Relaxed structures: P63/mmc Ru(10-10) on P63/mmc PtSn(10-10)

2 cells of Ru(10-10) on 1 of PtSn(10-10), with [0001] along [1-210]; the film is strained by +1.3% and −3.2% in the plane and +0.8% along its normal. The learned potential PET-MAD placed the film on the substrate, for up to three pairs of terminations. DFT then relaxed up to 6 Å on each side of the interface, with the rest of the substrate held and the rest of the film rigid, and the same atoms of each slab alone.

The interface (Pt8Ru20Sn8), relaxed in r2SCAN+rVV10:
36
Lattice="4.1281 0 0 0 5.4663 0 0 0 38.4" pbc="T T F"
Sn 4.127 1.37 7.04
Pt 2.061 2.757 8.097
Pt 2.06 5.452 8.1
Sn 4.127 4.101 9.233
Sn 2.066 1.369 10.432
Pt 4.127 2.734 11.613
Pt 4.126 5.465 11.611
Sn 2.064 4.1 12.787
Sn 0 1.367 13.978
Pt 2.064 0.003 15.16
Pt 2.064 2.729 15.16
Sn 4.128 4.099 16.354
Sn 2.062 1.366 17.55
Pt 4.126 0.025 18.719
Pt 4.126 2.705 18.721
Sn 2.062 4.1 19.687
Ru 4.125 1.361 21.214
Ru 4.125 4.092 21.391
Ru 2.061 0.06 22.109
Ru 2.061 2.659 22.108
Ru 4.125 0.014 23.648
Ru 4.125 2.705 23.648
Ru 2.061 1.36 24.414
Ru 2.061 4.093 24.371
Ru 4.125 1.36 26.005
Ru 4.125 4.093 25.974
Ru 2.061 2.727 26.754
Ru 2.061 5.46 26.754
Ru 4.124 2.725 28.337
Ru 4.124 5.458 28.337
Ru 2.061 1.358 29.114
Ru 2.061 4.091 29.114
Ru 4.125 1.357 30.65
Ru 4.125 4.09 30.65
Ru 2.057 2.724 31.34
Ru 2.057 5.457 31.34

The strained slab of P63/mmc Ru(10-10) alone (Ru20), relaxed in r2SCAN+rVV10:
20
Lattice="4.1281 0 0 0 5.4663 0 0 0 23.04" pbc="T T F"
Ru 4.123 1.358 6.5
Ru 4.123 4.091 6.5
Ru 2.059 2.724 7.241
Ru 2.059 5.457 7.241
Ru 4.123 2.724 8.786
Ru 4.123 5.457 8.786
Ru 2.059 1.357 9.553
Ru 2.059 4.09 9.553
Ru 4.123 1.358 11.142
Ru 4.123 4.091 11.142
Ru 2.059 2.724 11.904
Ru 2.059 5.458 11.904
Ru 4.123 2.723 13.487
Ru 4.123 5.456 13.487
Ru 2.059 1.356 14.264
Ru 2.059 4.089 14.264
Ru 4.123 1.355 15.8
Ru 4.123 4.088 15.8
Ru 2.056 2.722 16.491
Ru 2.056 5.455 16.491
